Relaxed surfaces of ZnFe4Ni5 (C2/m)

Miller indices refer to the conventional cell with roughly a = 14.5 Å, b = 3.6 Å, c = 5.0 Å, beta = 119.9°. A slab's termination, or an adsorbate's site, needn't be the most stable one. Unless it was free, the lattice is the bulk crystal's, which may come from another functional.

A (31-2) slab (24 Fe, 30 Ni and 6 Zn atoms, net moment 90.2 μB), relaxed in r2SCAN:
60
Lattice="6.6825 0 0 3.1368 8.2189 0 0 0 24.5378" pbc="T T F"
Zn 1.038 2.684 6.913
Fe 5.082 6.015 7.05
Fe 5.731 0.988 7.149
Fe 3.074 4.323 7.085
Ni 1.451 0.244 7.181
Ni 3.405 1.871 7.163
Ni 5.376 3.516 7.222
Ni 7.358 5.116 7.244
Ni 2.671 6.783 7.237
Fe 6.962 7.58 7.161
Ni 7.045 1.548 9.121
Ni 2.293 3.189 9.086
Ni 4.301 4.846 9.103
Fe 2.784 0.71 9.181
Fe 4.648 2.294 9.216
Fe 6.613 3.962 9.221
Zn 8.635 5.61 9.238
Ni 6.26 6.437 9.202
Fe 3.986 7.311 9.163
Ni 8.259 8.05 9.221
Zn 6.475 0.225 11.246
Fe 1.801 1.865 11.175
Fe 3.725 3.52 11.163
Ni 8.027 4.308 11.239
Ni 3.311 6.004 11.216
Ni 5.303 7.621 11.239
Ni 4.11 1.01 11.284
Ni 6.081 2.647 11.258
Fe 5.641 5.118 11.275
Fe 7.579 6.773 11.311
Fe 2.807 4.644 13.227
Ni 1.168 0.551 13.28
Ni 3.139 2.188 13.254
Zn 7.457 2.973 13.292
Ni 5.083 3.796 13.299
Ni 7.075 5.413 13.322
Fe 4.745 6.3 13.263
Ni 9.042 7.109 13.299
Fe 5.448 1.334 13.363
Fe 6.661 7.897 13.375
Fe 2.601 0.904 15.321
Ni 2.127 3.367 15.317
Ni 4.127 4.98 15.336
Zn 8.434 5.808 15.3
Fe 3.773 7.455 15.316
Ni 6.887 1.651 15.417
Fe 4.466 2.488 15.357
Fe 6.4 4.106 15.375
Ni 6.085 6.571 15.435
Ni 4.956 0.009 15.452
Ni 7.715 4.634 17.301
Ni 3.028 6.301 17.294
Ni 5.01 7.901 17.316
Ni 3.844 1.328 17.375
Fe 1.519 2.211 17.389
Ni 5.798 2.955 17.356
Fe 3.424 3.837 17.377
Fe 5.304 5.403 17.488
Fe 7.312 7.094 17.453
Zn 6.211 0.514 17.625

A (510) slab (24 Fe, 30 Ni and 6 Zn atoms, net moment 91 μB), relaxed in r2SCAN:
60
Lattice="5.0149 0 0 -1.5757 10.9788 0 0 0 24.4928" pbc="T T F"
Zn 3.531 5.107 6.93
Fe 1.288 0.679 7.066
Fe -0.1 2.903 7.088
Fe 2.225 7.351 7.137
Fe 0.947 9.518 7.064
Ni 3.778 0.707 7.214
Ni 2.363 2.915 7.205
Ni 1.027 5.106 7.192
Ni -0.291 7.3 7.161
Ni 3.445 9.494 7.197
Ni 0.882 2.026 9.117
Ni -0.454 4.241 9.107
Ni 3.258 6.432 9.136
Ni 2.037 8.641 9.15
Zn 3.416 2.06 9.207
Fe 2.059 4.274 9.184
Fe 0.743 6.47 9.205
Fe -0.428 8.618 9.162
Ni 0.701 10.842 9.157
Fe 3.243 10.802 9.177
Ni 4.572 1.259 11.211
Fe 0.741 3.465 11.22
Ni 3.267 3.473 11.223
Fe -0.472 5.643 11.208
Ni 2.018 5.661 11.215
Fe 3.218 7.822 11.171
Ni -0.656 10.043 11.231
Zn 1.839 10.064 11.217
Fe 2.029 1.303 11.264
Ni 0.713 7.881 11.26
Fe 3.273 4.868 13.229
Ni 3.014 9.269 13.233
Fe 0.76 0.527 13.285
Ni 3.285 0.509 13.278
Ni 2.036 2.698 13.27
Fe 4.562 2.706 13.272
Ni 0.73 4.912 13.282
Ni -0.632 7.106 13.262
Zn 1.888 7.086 13.275
Fe 0.509 9.328 13.322
Fe 3.244 1.897 15.309
Zn 1.886 4.111 15.286
Fe 0.484 6.348 15.316
Ni 3.026 6.307 15.336
Fe -0.86 8.531 15.331
Ni 1.69 8.509 15.343
Fe 2.984 10.679 15.288
Ni 0.742 1.93 15.385
Ni -0.594 4.145 15.376
Ni 0.469 10.717 15.357
Ni 4.275 1.065 17.3
Ni 2.94 3.256 17.288
Ni 1.525 5.464 17.279
Ni 0.282 7.656 17.296
Ni -0.997 9.85 17.331
Fe 0.388 3.268 17.405
Fe 4.014 5.492 17.427
Fe 2.78 7.632 17.428
Fe 1.502 9.799 17.356
Zn 1.772 1.064 17.563

A (310) slab (16 Fe, 20 Ni and 4 Zn atoms, net moment 60.2 μB), relaxed in r2SCAN:
40
Lattice="5.0149 0 0 -1.5757 8.264 0 0 0 24.5083" pbc="T T F"
Ni -0.166 1.749 7.219
Fe 2.322 1.986 7.224
Ni -0.381 8.037 7.703
Fe 2.082 8.018 7.709
Zn 3.47 5.876 7.973
Ni 0.948 5.903 8.229
Fe -0.184 3.736 8.561
Ni 2.323 3.829 8.734
Fe 1.145 1.64 9.272
Ni 3.622 1.652 9.294
Ni 3.283 7.766 9.812
Fe 0.766 7.79 9.859
Ni -0.45 5.619 10.288
Fe 2.069 5.707 10.333
Ni 0.918 3.535 10.866
Zn 3.437 3.528 10.879
Fe -0.171 1.348 11.42
Ni 2.304 1.426 11.482
Fe -0.449 7.505 11.987
Ni 2.04 7.534 12.007
Fe 0.737 5.434 12.521
Ni 3.262 5.405 12.502
Ni -0.44 3.25 13.026
Fe 2.035 3.328 13.088
Ni 0.946 1.141 13.643
Zn 3.441 1.147 13.629
Fe 3.234 7.232 14.175
Ni 0.738 7.321 14.22
Fe -0.478 5.149 14.649
Ni 2.02 5.173 14.696
Fe 0.718 3.035 15.237
Ni 3.256 3.023 15.214
Ni 4.555 0.846 15.774
Fe 2.047 0.939 15.947
Ni -0.661 7.036 16.279
Zn 1.833 7.063 16.535
Ni 0.669 4.903 16.805
Fe 3.221 4.922 16.799
Fe -0.458 2.689 17.284
Ni 2.03 2.926 17.29

A (100) slab (8 Fe, 10 Ni and 2 Zn atoms, net moment 30.2 μB), relaxed in r2SCAN with the first 8 atoms held:
20
Lattice="3.6139 0 0 0 5.0149 0 0 0 25.4034" pbc="T T F"
Fe 1.807 3.249 10.796
Ni 1.807 0.721 10.884
Zn 0 1.864 12.096
Ni 0 4.371 12.096
Ni 1.807 3.006 13.308
Fe 1.807 0.478 13.396
Ni 0 1.694 14.589
Fe 0 4.176 14.613
Fe 0 2.07 7.208
Ni 0 4.564 7.243
Ni 1.807 3.233 8.29
Fe 1.807 0.729 8.353
Ni 0 2.013 9.59
Fe 0 4.538 9.606
Ni 1.807 0.431 15.829
Fe 1.807 2.947 15.799
Fe 0 1.572 17.103
Ni 0 4.124 17.111
Ni 1.807 2.737 18.16
Zn 1.807 0.211 18.377

A (010) slab (24 Fe, 30 Ni and 6 Zn atoms, net moment 91 μB), relaxed in r2SCAN:
60
Lattice="5.0149 0 0 1.8635 12.4753 0 0 0 23.1747" pbc="T T F"
Zn 0 0 6.931
Fe 2.174 2.564 7.034
Fe 4.704 9.911 7.034
Fe 4.885 4.942 7.052
Ni 2.335 5.035 7.145
Ni 4.543 7.44 7.145
Fe 1.993 7.533 7.052
Ni 2.507 0 7.178
Ni 4.719 2.489 7.176
Ni 2.16 9.986 7.176
Ni 1.116 1.226 8.857
Fe 3.609 1.263 8.873
Fe 1.081 3.728 8.866
Ni 3.569 3.74 8.888
Ni 0.932 6.238 8.872
Zn 3.439 6.238 8.896
Ni 3.31 8.735 8.888
Fe 5.797 8.747 8.866
Fe 3.269 11.213 8.873
Ni 5.762 11.249 8.857
Zn 0 0 10.685
Ni 2.507 0 10.685
Fe 2.309 2.516 10.692
Ni 4.837 2.489 10.681
Fe 4.82 4.933 10.681
Ni 2.287 5.024 10.684
Fe 2.058 7.542 10.681
Ni 4.591 7.451 10.684
Ni 2.041 9.986 10.681
Fe 4.569 9.959 10.692
Ni 1.152 1.214 12.491
Fe 3.634 1.305 12.494
Fe 1.13 3.721 12.482
Ni 3.617 3.748 12.493
Ni 0.932 6.238 12.49
Zn 3.439 6.238 12.489
Ni 3.261 8.727 12.493
Fe 5.748 8.754 12.482
Fe 3.244 11.171 12.494
Ni 5.726 11.262 12.491
Zn 0 0 14.279
Ni 2.507 0 14.303
Fe 2.358 2.51 14.309
Ni 4.885 2.497 14.287
Ni 2.323 5.011 14.318
Fe 4.845 4.975 14.302
Fe 2.034 7.5 14.302
Ni 4.556 7.464 14.318
Ni 1.993 9.978 14.287
Fe 4.521 9.966 14.309
Ni 1.104 1.202 16.03
Ni 3.735 3.749 15.999
Ni 0.932 6.238 15.997
Ni 3.143 8.727 15.999
Ni 5.775 11.273 16.03
Fe 3.569 1.296 16.123
Fe 1.265 3.673 16.14
Fe 5.613 8.802 16.14
Fe 3.309 11.18 16.123
Zn 3.439 6.238 16.244

A (101) slab (24 Fe, 30 Ni and 6 Zn atoms, net moment 90.7 μB), relaxed in r2SCAN:
60
Lattice="3.6139 0 0 0 17.2361 0 0 0 23.3839" pbc="T T F"
Zn 0 3.379 7.04
Fe 0 17.184 6.998
Fe 0 10.366 7.054
Fe 0 6.941 7.19
Ni 1.807 8.689 7.225
Fe 0 13.883 7.167
Ni 1.807 1.649 7.268
Ni 1.807 5.128 7.259
Ni 1.807 12.078 7.254
Ni 1.807 15.549 7.305
Ni 0 5.137 8.948
Fe 1.807 6.918 8.902
Fe 1.807 0.006 8.976
Ni 0 1.673 8.971
Fe 1.807 3.416 8.967
Ni 0 8.697 8.956
Zn 1.807 10.365 8.992
Ni 0 12.042 8.963
Fe 1.807 13.787 9.011
Ni 0 15.573 8.987
Ni 1.807 5.16 10.721
Fe 0 6.884 10.669
Fe 0 13.818 10.746
Zn 0 0.013 10.85
Ni 1.807 1.687 10.816
Fe 0 3.406 10.816
Ni 1.807 8.62 10.764
Ni 1.807 12.054 10.807
Ni 1.807 15.568 10.817
Fe 0 10.351 10.86
Zn 1.807 6.875 12.534
Fe 1.807 13.773 12.524
Fe 1.807 3.482 12.568
Ni 0 5.201 12.568
Ni 0 8.556 12.567
Fe 1.807 10.306 12.637
Ni 0 12.07 12.576
Ni 0 15.504 12.62
Fe 1.807 0.004 12.715
Ni 0 1.728 12.663
Ni 1.807 1.751 14.436
Fe 0 3.472 14.417
Ni 1.807 5.215 14.413
Fe 0 6.882 14.407
Ni 1.807 8.551 14.397
Fe 0 10.336 14.373
Ni 1.807 12.082 14.421
Zn 0 13.759 14.392
Ni 1.807 15.427 14.428
Fe 0 17.206 14.482
Ni 0 1.76 16.125
Ni 0 5.239 16.115
Ni 0 8.575 16.078
Ni 0 12.046 16.129
Fe 1.807 10.241 16.217
Ni 0 15.435 16.158
Fe 1.807 17.183 16.194
Zn 1.807 3.509 16.344
Fe 1.807 13.758 16.33
Fe 1.807 6.94 16.385

A (40-1) slab (12 Fe, 15 Ni and 3 Zn atoms, net moment 45 μB), relaxed in r2SCAN with the first 10 atoms held:
30
Lattice="3.6139 0 0 1.8069 9.0743 0 0 0 22.8453" pbc="T T F"
Fe 1.807 1.743 10.539
Zn 3.614 3.642 10.547
Fe 1.807 9.024 10.517
Fe 1.807 5.542 10.554
Fe 3.614 7.335 10.576
Ni 3.614 1.805 12.241
Ni 1.807 3.639 12.212
Ni 1.807 0.047 12.3
Ni 3.614 5.463 12.27
Ni 1.807 7.288 12.328
Zn 3.614 0.015 7.055
Fe 3.614 3.67 7.146
Fe 1.807 5.402 7.063
Fe 3.614 7.131 7.15
Fe 1.807 1.965 7.155
Ni 3.614 1.805 8.809
Ni 3.614 5.471 8.847
Ni 1.807 7.252 8.775
Ni 3.614 9.069 8.757
Ni 1.807 3.649 8.873
Fe 1.807 1.891 14.011
Fe 3.614 3.596 13.971
Fe 1.807 5.412 14.033
Zn 3.614 7.285 13.991
Fe 3.614 0.08 14.057
Ni 1.807 0.054 15.639
Ni 3.614 5.429 15.614
Ni 1.807 7.275 15.607
Ni 3.614 1.868 15.671
Ni 1.807 3.646 15.654

A (111) slab (20 Fe, 25 Ni and 5 Zn atoms, net moment 76.6 μB), relaxed in r2SCAN with the first 20 atoms held:
50
Lattice="6.1814 0 0 1.7338 7.1411 0 0 0 25.744" pbc="T T F"
Zn 4.069 1.427 10.931
Fe 1.888 2.882 10.871
Fe 5.945 4.284 10.887
Fe 3.926 5.712 10.976
Fe 1.801 7.113 10.991
Ni 2.085 0.757 12.218
Ni 6.103 2.141 12.212
Ni 3.939 3.525 12.205
Ni 1.818 4.984 12.192
Ni 5.94 6.439 12.232
Fe 5.957 4.31 13.432
Fe 3.832 5.712 13.448
Zn 1.956 2.855 13.492
Fe 1.813 7.139 13.537
Fe 4.136 1.4 13.552
Ni 2.093 0.726 14.792
Ni 6.153 2.185 14.779
Ni 3.99 3.569 14.773
Ni 1.826 4.952 14.766
Ni 5.887 6.412 14.753
Ni 2.07 0.745 7.183
Ni 6.067 2.199 7.173
Ni 3.957 3.584 7.203
Ni 1.826 4.974 7.198
Ni 5.861 6.383 7.199
Zn 0.017 0.011 8.277
Fe 4.054 1.428 8.257
Fe 1.886 2.883 8.268
Fe 3.874 5.712 8.334
Fe 5.989 4.281 8.379
Ni 2.045 0.729 9.647
Ni 6.076 2.106 9.645
Ni 3.916 3.549 9.637
Ni 1.857 5.012 9.665
Ni 5.93 6.464 9.656
Fe 6.158 0 16.033
Zn 6.027 4.28 16.021
Fe 3.835 5.737 15.99
Fe 4.145 1.425 16.105
Fe 2.038 2.829 16.127
Ni 2.043 0.684 17.349
Ni 6.161 2.17 17.395
Ni 4.077 3.642 17.391
Ni 1.875 5.014 17.369
Ni 5.855 6.34 17.365
Fe 0.01 0.027 18.428
Fe 4.073 1.388 18.474
Fe 2.025 2.89 18.512
Fe 6.149 4.226 18.6
Zn 3.888 5.708 18.651

A (51-1) slab (20 Fe, 25 Ni and 5 Zn atoms, net moment 75.9 μB), relaxed in r2SCAN with the first 18 atoms held:
50
Lattice="6.1814 0 0 1.8909 8.1976 0 0 0 25.0672" pbc="T T F"
Ni 7.943 7.735 10.596
Fe 1.876 1.038 10.847
Ni 3.984 2.432 11.105
Fe 6.027 3.829 11.304
Ni 1.812 5.344 11.532
Fe 3.779 6.859 11.759
Ni 3.931 0.059 11.959
Fe 6.039 1.453 12.216
Ni 1.863 2.953 12.468
Zn 3.847 4.393 12.647
Ni 5.83 5.833 12.827
Fe 7.836 7.333 13.078
Ni 1.871 0.529 13.336
Fe 3.914 1.927 13.535
Ni 5.881 3.442 13.763
Fe 1.666 4.956 13.99
Ni 3.709 6.354 14.189
Fe 5.817 7.748 14.447
Ni 4.125 0.921 7.299
Fe 6.133 2.432 7.427
Ni 2.011 3.871 7.68
Fe 4.124 5.307 7.841
Zn 1.998 8.117 7.991
Ni 6.083 6.781 8.067
Ni 1.973 1.477 8.382
Fe 3.996 2.928 8.633
Ni 6.066 4.345 8.835
Fe 1.899 5.794 9.052
Ni 3.908 7.256 9.244
Fe 4.034 0.52 9.546
Ni 6.043 1.941 9.726
Fe 1.945 3.358 10.008
Ni 3.945 4.856 10.214
Zn 5.941 6.284 10.438
Ni 5.927 1.029 14.693
Zn 1.752 2.483 14.841
Ni 3.746 3.937 15.086
Fe 5.734 5.438 15.286
Ni 1.671 6.846 15.586
Fe 1.787 0.071 15.831
Ni 3.789 1.535 16.044
Fe 5.789 2.962 16.228
Ni 1.624 4.418 16.437
Fe 3.668 5.899 16.673
Ni 5.708 7.326 16.869
Zn 5.762 0.604 17.23
Ni 1.616 2.048 17.205
Fe 3.578 3.484 17.455
Ni 5.633 4.885 17.588
Fe 1.46 6.243 17.85

A (20-1) slab (24 Fe, 30 Ni and 6 Zn atoms, net moment 90 μB), relaxed in r2SCAN:
60
Lattice="3.6139 0 0 0 12.8672 0 0 0 28.7264" pbc="T T F"
Zn 0 12.863 7.126
Ni 1.807 4.113 7.681
Ni 0 10.427 7.688
Fe 1.807 1.663 8.1
Fe 0 7.985 8.163
Ni 0 5.495 8.52
Ni 1.807 11.994 8.474
Fe 0 3.072 9.049
Fe 1.807 9.525 9.039
Ni 1.807 7.032 9.401
Ni 0 0.641 9.501
Fe 1.807 4.567 9.985
Fe 0 11.002 9.976
Ni 1.807 2.125 10.531
Ni 0 8.553 10.499
Fe 0 6.067 10.883
Fe 1.807 12.499 10.89
Ni 0 3.678 11.497
Ni 1.807 10.103 11.488
Zn 0 1.22 11.938
Zn 1.807 7.645 11.902
Ni 1.807 5.199 12.391
Ni 0 11.629 12.388
Fe 0 9.248 12.946
Fe 1.807 2.821 12.963
Ni 1.807 0.33 13.343
Ni 0 6.762 13.33
Fe 0 4.326 13.94
Fe 1.807 10.76 13.934
Ni 1.807 8.275 14.35
Ni 0 1.843 14.377
Fe 1.807 5.792 14.786
Fe 0 12.225 14.792
Ni 1.807 3.356 15.396
Ni 0 9.789 15.383
Fe 1.807 0.87 15.781
Fe 0 7.297 15.764
Ni 0 4.919 16.335
Ni 1.807 11.356 16.338
Zn 0 2.473 16.824
Zn 1.807 8.898 16.788
Ni 0 0.015 17.238
Ni 1.807 6.44 17.229
Fe 1.807 4.051 17.843
Fe 0 10.487 17.836
Ni 1.807 1.565 18.227
Ni 0 7.993 18.196
Fe 0 5.551 18.741
Fe 1.807 11.983 18.751
Ni 1.807 9.478 19.225
Ni 0 3.086 19.325
Fe 0 0.594 19.688
Fe 1.807 7.046 19.678
Ni 1.807 4.623 20.206
Ni 0 10.992 20.252
Fe 1.807 2.133 20.563
Fe 0 8.455 20.626
Ni 0 6.005 21.045
Ni 1.807 12.558 21.038
Zn 1.807 10.123 21.601

A (11-1) slab (16 Fe, 20 Ni and 4 Zn atoms, net moment 60.8 μB), relaxed in r2SCAN with the first 16 atoms held:
40
Lattice="6.1814 0 0 -2.3347 6.2614 0 0 0 25.4908" pbc="T T F"
Ni -0.129 1.393 10.551
Fe 3.914 5.164 10.911
Ni 3.931 2.73 11.136
Zn 4.069 0.255 11.451
Ni 1.871 4.042 11.767
Fe 1.888 1.607 11.992
Ni -0.25 5.379 12.351
Fe -0.237 2.88 12.579
Ni -0.079 0.383 12.912
Fe 3.926 4.146 13.244
Ni 3.939 1.648 13.472
Fe 1.801 5.419 13.831
Ni 1.818 2.985 14.056
Zn 1.956 0.51 14.372
Ni -0.242 4.297 14.688
Fe -0.225 1.862 14.913
Ni 1.656 6.072 7.205
Fe 2.064 3.602 7.521
Ni 2.023 1.159 7.766
Fe -0.185 4.911 8.046
Ni -0.074 2.491 8.276
Zn 3.83 6.256 8.367
Ni 4.006 3.809 8.868
Fe 4.036 1.412 9.005
Ni 1.881 5.146 9.434
Fe 1.889 2.652 9.695
Ni 2.02 0.131 10.009
Fe -0.149 3.904 10.334
Ni 3.831 5.656 15.311
Fe 3.829 3.125 15.485
Ni 3.997 0.633 15.802
Fe 1.788 4.368 16.119
Ni 1.81 1.866 16.42
Ni -0.342 3.215 16.936
Fe -0.302 5.649 16.876
Zn -0.055 0.815 17.525
Ni 3.778 4.522 17.542
Fe 3.84 2.069 17.718
Ni 1.783 5.865 17.998
Fe 1.569 3.454 18.268

A (201) slab (16 Fe, 20 Ni and 4 Zn atoms, net moment 61.3 μB), relaxed in r2SCAN with the first 15 atoms held:
40
Lattice="3.6139 0 0 1.8069 10.5062 0 0 0 25.6697" pbc="T T F"
Ni 3.614 1.344 10.665
Fe 1.807 3.115 10.884
Ni 3.614 4.832 11.239
Zn 1.807 6.471 11.536
Ni 3.614 8.11 11.833
Fe 1.807 9.826 12.188
Ni 1.807 1.092 12.407
Fe 3.614 2.778 12.645
Ni 1.807 4.453 13.025
Fe 3.614 6.128 13.405
Ni 1.807 7.815 13.643
Fe 3.614 9.586 13.861
Ni 3.614 0.796 14.217
Zn 1.807 2.435 14.513
Ni 3.614 4.075 14.81
Ni 3.614 2.162 7.279
Fe 1.807 3.887 7.438
Ni 3.614 5.454 7.791
Fe 1.807 7.113 7.768
Ni 3.614 8.729 8.344
Zn 1.807 10.441 8.39
Ni 1.807 1.645 8.822
Fe 3.614 3.412 9.218
Ni 1.807 5.174 9.454
Fe 3.614 6.829 9.726
Ni 1.807 8.485 10.029
Fe 3.614 10.19 10.354
Fe 1.807 5.792 15.17
Ni 3.614 7.57 15.412
Fe 1.807 9.233 15.698
Ni 1.807 0.429 16.02
Fe 3.614 2.072 16.311
Ni 1.807 3.748 16.585
Fe 3.614 5.585 16.933
Ni 1.807 7.221 17.167
Zn 3.614 8.92 17.623
Ni 3.614 0.148 17.697
Ni 3.614 3.439 18.233
Fe 1.807 1.766 18.264
Fe 1.807 4.975 18.58

A (210) slab (28 Fe, 35 Ni and 7 Zn atoms, net moment 106.6 μB), relaxed in r2SCAN:
70
Lattice="5.0149 0 0 1.8635 14.4179 0 0 0 25.4329" pbc="T T F"
Fe 1.899 6.623 7.234
Ni 4.419 6.7 7.401
Fe 2.299 0.538 7.83
Ni 4.811 0.303 7.86
Zn 3.37 4.512 7.897
Ni 0.859 4.594 8.14
Fe 5.082 8.816 8.247
Ni 2.583 8.577 8.344
Ni 3.034 12.848 8.662
Fe 5.484 12.817 8.684
Fe 4.754 2.503 8.83
Ni 2.252 2.618 8.994
Zn 1.86 10.762 9.269
Ni 3.33 6.592 9.431
Fe 5.862 6.732 9.363
Ni 4.333 10.788 9.468
Fe 1.109 0.543 9.896
Ni 3.585 0.558 9.921
Ni 4.577 4.639 10.243
Fe 2.054 4.726 10.277
Fe 3.38 8.778 10.512
Ni 5.851 8.882 10.519
Ni 1.683 12.945 10.788
Fe 4.182 12.968 10.832
Ni 0.898 2.683 11.149
Zn 3.422 2.69 11.16
Ni 2.099 6.847 11.56
Fe 4.641 6.797 11.551
Ni 2.939 10.916 11.646
Fe 5.449 11.021 11.67
Fe 4.821 0.646 12.071
Ni 2.283 0.724 12.108
Ni 3.295 4.846 12.447
Fe 0.776 4.865 12.459
Zn 1.864 8.983 12.716
Ni 4.371 8.983 12.716
Fe 2.951 13.1 12.974
Ni 5.447 13.12 12.986
Ni 4.595 2.824 13.325
Fe 2.057 2.902 13.362
Fe 3.293 6.945 13.763
Ni 5.803 7.05 13.787
Ni 1.628 11.119 13.873
Fe 4.101 11.168 13.881
Ni 0.966 0.864 14.283
Zn 3.457 0.857 14.273
Ni 2.044 5.021 14.645
Fe 4.56 4.998 14.601
Ni 2.891 9.084 14.914
Fe 5.362 9.188 14.921
Fe 6.688 13.239 15.156
Ni 4.165 13.327 15.19
Fe 0.754 3.005 15.537
Ni 3.293 2.99 15.512
Ni 4.409 7.178 15.965
Ni 5.412 11.374 16.002
Fe 2.88 11.234 16.07
Zn 1.867 7.204 16.163
Ni 4.627 0.93 16.439
Fe 2.125 1.045 16.603
Fe 3.258 5.149 16.749
Ni 0.693 5.117 16.771
Ni 6.159 9.389 17.089
Fe 3.659 9.149 17.186
Ni 2.868 13.372 17.293
Zn 5.372 13.453 17.536
Fe 4.58 3.01 17.603
Ni 2.067 3.244 17.573
Ni 4.323 11.266 18.032
Fe 1.828 11.343 18.199

A (11-2) slab (24 Fe, 30 Ni and 6 Zn atoms, net moment 91.4 μB), relaxed in r2SCAN with the first 24 atoms held:
60
Lattice="7.3486 0 0 3.2243 7.7705 0 0 0 25.5955" pbc="T T F"
Ni 1.119 1.537 10.607
Fe 6.471 5.47 10.566
Zn 6.46 2.89 11.029
Ni 4.398 6.775 11.029
Fe 6.449 0.309 11.493
Ni 4.452 4.242 11.452
Ni 4.423 1.699 11.853
Fe 2.352 5.564 11.88
Fe 2.33 3.106 12.159
Ni 7.608 6.97 12.186
Fe 2.358 0.59 12.546
Ni 7.579 4.427 12.586
Ni 7.633 1.894 13.009
Zn 5.571 5.78 13.009
Ni 3.564 7.132 13.432
Fe 5.56 3.199 13.473
Ni 3.535 4.589 13.833
Fe 5.588 0.683 13.859
Fe 8.79 5.996 14.139
Ni 3.495 2.09 14.165
Fe 1.469 3.48 14.526
Ni 6.691 7.317 14.566
Zn 1.458 0.899 14.989
Ni 6.745 4.784 14.989
Zn 4.158 4.917 7.132
Ni 6.09 0.904 7.217
Fe 4.171 2.319 7.613
Ni 9.401 6.195 7.594
Ni 2.125 3.721 7.919
Fe 7.339 7.542 7.955
Fe 7.347 5.069 8.123
Ni 2.097 1.215 8.28
Fe 7.388 2.569 8.521
Ni 5.319 6.397 8.66
Ni 5.352 3.876 9.022
Zn 3.323 7.747 8.994
Ni 5.38 1.338 9.488
Fe 3.223 5.202 9.521
Fe 3.253 2.687 9.889
Ni 8.526 6.585 9.873
Fe 3.228 0.236 10.223
Ni 8.467 4.073 10.176
Ni 6.815 2.263 15.433
Fe 4.671 6.072 15.406
Fe 4.667 3.55 15.81
Ni 10.014 7.47 15.815
Fe 4.638 1.087 16.146
Ni 2.567 4.978 16.16
Ni 2.511 2.424 16.581
Fe 7.819 6.383 16.623
Ni 5.728 7.648 16.951
Zn 7.857 3.815 17.131
Ni 5.787 5.13 17.332
Fe 0.551 1.261 17.452
Ni 5.796 2.57 17.731
Fe 3.813 6.471 17.838
Ni 5.925 0.095 18.033
Fe 3.716 3.907 18.011
Fe 3.835 1.217 18.356
Ni 9.143 5.461 18.429
